Relaxed crystal structures

GeSb2Se6 (P-31m), relaxed in r2SCAN+rVV10:
{"group": "P-31m", "cell": {"a": 6.539, "c": 6.361}, "sites": [["Ge", "1a", 0, 0, 0], ["Sb", "2c", "1/3", "2/3", 0], ["Se", "6k", 0.31, 0, 0.2487]]}

GeSb2Se6 (Cm), relaxed in r2SCAN+rVV10:
{"group": "Cm", "cell": {"a": 20.923, "b": 3.928, "c": 5.993, "beta": 96.89}, "sites": [["Sb", "2a", 0.9278, 0, 0.822], ["Sb", "2a", 0.5718, 0, 0.1725], ["Se", "2a", 0.5236, 0, 0.7509], ["Se", "2a", 0.9774, 0, 0.2391], ["Se", "2a", 0.1593, 0, 0.0254], ["Ge", "2a", 0.2262, 0, 0.3713], ["Se", "2a", 0.7042, 0, 0.5957], ["Se", "2a", 0.3385, 0, 0.3361], ["Se", "2a", 0.3382, 0, 0.9428]]}

SbSe2 (C2/m), no spin, relaxed in r2SCAN+rVV10:
{"group": "C2/m", "cell": {"a": 14.494, "b": 4.066, "c": 5.81, "beta": 110.47}, "sites": [["Sb", "4i", 0.1412, 0, 0.7581], ["Se", "4i", 0.2183, 0, 0.232], ["Se", "4i", 0.4958, 0, 0.2001]]}

GeSb2Se6 (C2/m), relaxed in r2SCAN+rVV10:
{"group": "C2/m", "cell": {"a": 13.331, "b": 3.866, "c": 9.362, "beta": 106.42}, "sites": [["Ge", "2a", 0, 0, 0], ["Se", "4i", 0.4591, 0, 0.1701], ["Se", "4i", 0.1876, 0, 0.1383], ["Sb", "4i", 0.6521, 0, 0.337], ["Se", "4i", 0.0939, 0, 0.5273]]}

GeSb2Se6 (P21/m), relaxed in r2SCAN+rVV10:
{"group": "P2_1/m", "cell": {"a": 14.726, "b": 3.886, "c": 33.829, "beta": 90.56}, "sites": [["Sb", "2e", 0.857, 0.25, 0.042], ["Sb", "2e", 0.509, 0.25, 0.1205], ["Se", "2e", 0.8688, 0.25, 0.1185], ["Se", "2e", 0.4979, 0.25, 0.044], ["Se", "2e", 0.1532, 0.25, 0.1135], ["Se", "2e", 0.2136, 0.25, 0.0487], ["Sb", "2e", 0.3572, 0.75, 0.0417], ["Sb", "2e", 0.0097, 0.75, 0.1205], ["Se", "2e", 0.3684, 0.75, 0.1181], ["Se", "2e", -0.0022, 0.75, 0.0441], ["Se", "2e", 0.6526, 0.75, 0.1137], ["Se", "2e", 0.7136, 0.75, 0.049], ["Sb", "2e", 0.7235, 0.25, 0.2049], ["Sb", "2e", 0.3777, 0.25, 0.2807], ["Se", "2e", 0.7356, 0.25, 0.2811], ["Se", "2e", 0.3624, 0.25, 0.2049], ["Se", "2e", 0.0215, 0.25, 0.277], ["Se", "2e", 0.0769, 0.25, 0.2116], ["Sb", "2e", 0.2202, 0.75, 0.2054], ["Sb", "2e", 0.8784, 0.75, 0.2827], ["Se", "2e", 0.2341, 0.75, 0.2818], ["Se", "2e", 0.865, 0.75, 0.2066], ["Se", "2e", 0.5207, 0.75, 0.2764], ["Se", "2e", 0.5796, 0.75, 0.2116], ["Se", "2e", 0.1848, 0.25, 0.371], ["Se", "2e", 0.4364, 0.25, 0.3772], ["Se", "2e", 0.6818, 0.25, 0.376], ["Se", "2e", 0.9318, 0.25, 0.3711], ["Ge", "2e", 0.1864, 0.75, 0.4145], ["Ge", "2e", 0.4368, 0.75, 0.4205], ["Ge", "2e", 0.6858, 0.75, 0.4192], ["Ge", "2e", 0.9354, 0.75, 0.4146], ["Se", "2e", 0.3075, 0.75, 0.4622], ["Se", "2e", 0.5634, 0.75, 0.4651], ["Se", "2e", 0.8159, 0.75, 0.4616], ["Se", "2e", 0.0615, 0.75, 0.459]]}

GeSb2Se6 (P1), relaxed in r2SCAN+rVV10:
{"group": "P1", "cell": {"a": 10.718, "b": 3.931, "c": 5.952, "alpha": 89.5, "beta": 96.62, "gamma": 101.04}, "sites": [["Sb", "1a", 0.8556, 0.9278, 0.822], ["Sb", "1a", 0.1413, 0.5805, 0.1765], ["Se", "1a", 0.0457, 0.5276, 0.7526], ["Se", "1a", 0.9523, 0.9731, 0.2418], ["Se", "1a", 0.3136, 0.1616, 0.0258], ["Ge", "1a", 0.4497, 0.2374, 0.3702], ["Se", "1a", 0.4086, 0.7103, 0.5971], ["Se", "1a", 0.6686, 0.4509, 0.3234], ["Se", "1a", 0.6747, 0.3201, 0.9386]]}

GeSb2Se6 (P-1), relaxed in r2SCAN+rVV10:
{"group": "P-1", "cell": {"a": 10.163, "b": 8.639, "c": 7.372, "alpha": 53.59, "beta": 78.97, "gamma": 78.17}, "sites": [["Sb", "2i", 0.1626, 0.1709, 0.8219], ["Sb", "2i", 0.1183, 0.692, 0.8155], ["Se", "2i", 0.0565, 0.0022, 0.24], ["Se", "2i", 0.054, 0.473, 0.2483], ["Se", "2i", 0.3059, 0.8179, 0.992], ["Se", "2i", 0.3332, 0.3545, 0.8562], ["Ge", "2i", 0.5343, 0.8457, 0.8336], ["Se", "2i", 0.5947, 0.1658, 0.5875], ["Se", "2i", 0.5892, 0.6958, 0.6357]]}

GeSb2Se6 (P21/c), no spin, relaxed in r2SCAN+rVV10:
{"group": "P2_1/c", "cell": {"a": 9.429, "b": 6.145, "c": 21.037, "beta": 105.9}, "sites": [["Sb", "4e", 0.1584, 0.8746, 0.0567], ["Sb", "4e", 0.6554, 0.825, 0.0534], ["Se", "4e", 0.2387, 0.2738, 0.0448], ["Se", "4e", 0.6217, 0.2392, 0.0248], ["Se", "4e", 0.9693, 1.0384, 0.1195], ["Se", "4e", 0.3605, 0.744, 0.1624], ["Ge", "4e", 0.0747, 0.875, 0.224], ["Se", "4e", 0.3285, -0.0321, 0.2474], ["Se", "4e", 0.0491, 0.4957, 0.1996]]}

GeSb2Se6 (P1), relaxed in r2SCAN+rVV10:
{"group": "P1", "cell": {"a": 10.326, "b": 8.553, "c": 5.959, "alpha": 86.88, "beta": 92.45, "gamma": 83.86}, "sites": [["Sb", "1a", 0.8253, 0.2806, 0.1612], ["Sb", "1a", 0.792, 0.783, 0.1708], ["Sb", "1a", 0.5575, 0.0812, 0.8166], ["Sb", "1a", 0.4725, 0.5824, 0.925], ["Se", "1a", 0.7138, 0.3084, 0.7604], ["Se", "1a", 0.7089, 0.821, 0.7472], ["Se", "1a", 0.6301, 0.047, 0.2432], ["Se", "1a", 0.6186, 0.5821, 0.2849], ["Se", "1a", -0.0156, 0.0383, 0.0194], ["Se", "1a", -0.0184, 0.5012, 1.002], ["Ge", "1a", 0.108, 0.9973, 0.3635], ["Ge", "1a", 0.1554, 0.4189, 0.2681], ["Se", "1a", 0.3355, 0.9572, 0.3152], ["Se", "1a", 0.3271, 0.8571, 0.958], ["Se", "1a", 0.0947, 0.2351, 0.5555], ["Se", "1a", 0.3624, 0.3429, 0.1236], ["Se", "1a", 0.2299, 0.6118, 0.4984], ["Se", "1a", 0.0462, 0.7758, 0.5913]]}

GeSb2Se6 (P2), no spin, relaxed in r2SCAN+rVV10:
{"group": "P2", "cell": {"a": 21.027, "b": 3.923, "c": 5.982, "beta": 96.67}, "sites": [["Se", "2e", 0.0022, 0.4955, 0.8023], ["Sb", "2e", 0.0932, -0.0036, 0.6822], ["Se", "2e", 0.1411, -0.0042, 0.1002], ["Se", "2e", 0.1876, 0.496, 0.6108], ["Sb", "2e", 0.2352, 0.4993, 0.0343], ["Se", "2e", 0.3223, -0.0044, 0.885], ["Ge", "2e", 0.3888, 0.0031, 0.2311], ["Se", "2e", 0.3661, 0.5, 0.455], ["Se", "2e", 0.4975, 0.1481, 0.1943]]}

GeSb2Se6 (P-1), relaxed in r2SCAN+rVV10:
{"group": "P-1", "cell": {"a": 20.935, "b": 3.928, "c": 5.986, "alpha": 89.44, "beta": 96.95, "gamma": 90.67}, "sites": [["Sb", "2i", 0.0701, 0.7543, 0.1855], ["Se", "2i", 0.0256, 0.756, 0.7591], ["Se", "2i", 0.1577, 0.2582, 0.0405], ["Ge", "2i", 0.2257, 0.2675, 0.3845], ["Se", "2i", 0.2048, 0.7598, 0.6097], ["Se", "2i", 0.336, 0.3662, 0.3394], ["Se", "2i", 0.3369, 0.2298, 0.9564], ["Sb", "2i", 0.4261, 0.7427, 0.8341], ["Se", "2i", 0.4794, 0.7464, 0.2465]]}

GeSb2Se6 (P-1), no spin, relaxed in r2SCAN+rVV10:
{"group": "P-1", "cell": {"a": 10.162, "b": 8.639, "c": 7.373, "alpha": 53.59, "beta": 78.97, "gamma": 78.16}, "sites": [["Sb", "2i", 0.1625, 0.1708, 0.8219], ["Sb", "2i", 0.1183, 0.692, 0.8155], ["Se", "2i", 0.0565, 1.0022, 0.24], ["Se", "2i", 0.054, 0.4729, 0.2483], ["Se", "2i", 0.3059, 0.8179, 0.992], ["Se", "2i", 0.3332, 0.3545, 0.8561], ["Ge", "2i", 0.5343, 0.8457, 0.8336], ["Se", "2i", 0.5947, 0.1658, 0.5875], ["Se", "2i", 0.5892, 0.6958, 0.6357]]}

GeSb2Se6 (C2/c), relaxed in r2SCAN+rVV10:
{"group": "C2/c", "cell": {"a": 11, "b": 9.282, "c": 11.675, "beta": 117.37}, "sites": [["Ge", "4e", 0, 0.0507, 0.25], ["Sb", "8f", 0.2141, 0.3693, 0.2673], ["Se", "8f", 0.0418, 0.1862, 0.1013], ["Se", "8f", 0.0437, 0.4146, 0.6749], ["Se", "8f", 0.1963, 0.0765, 0.8972]]}
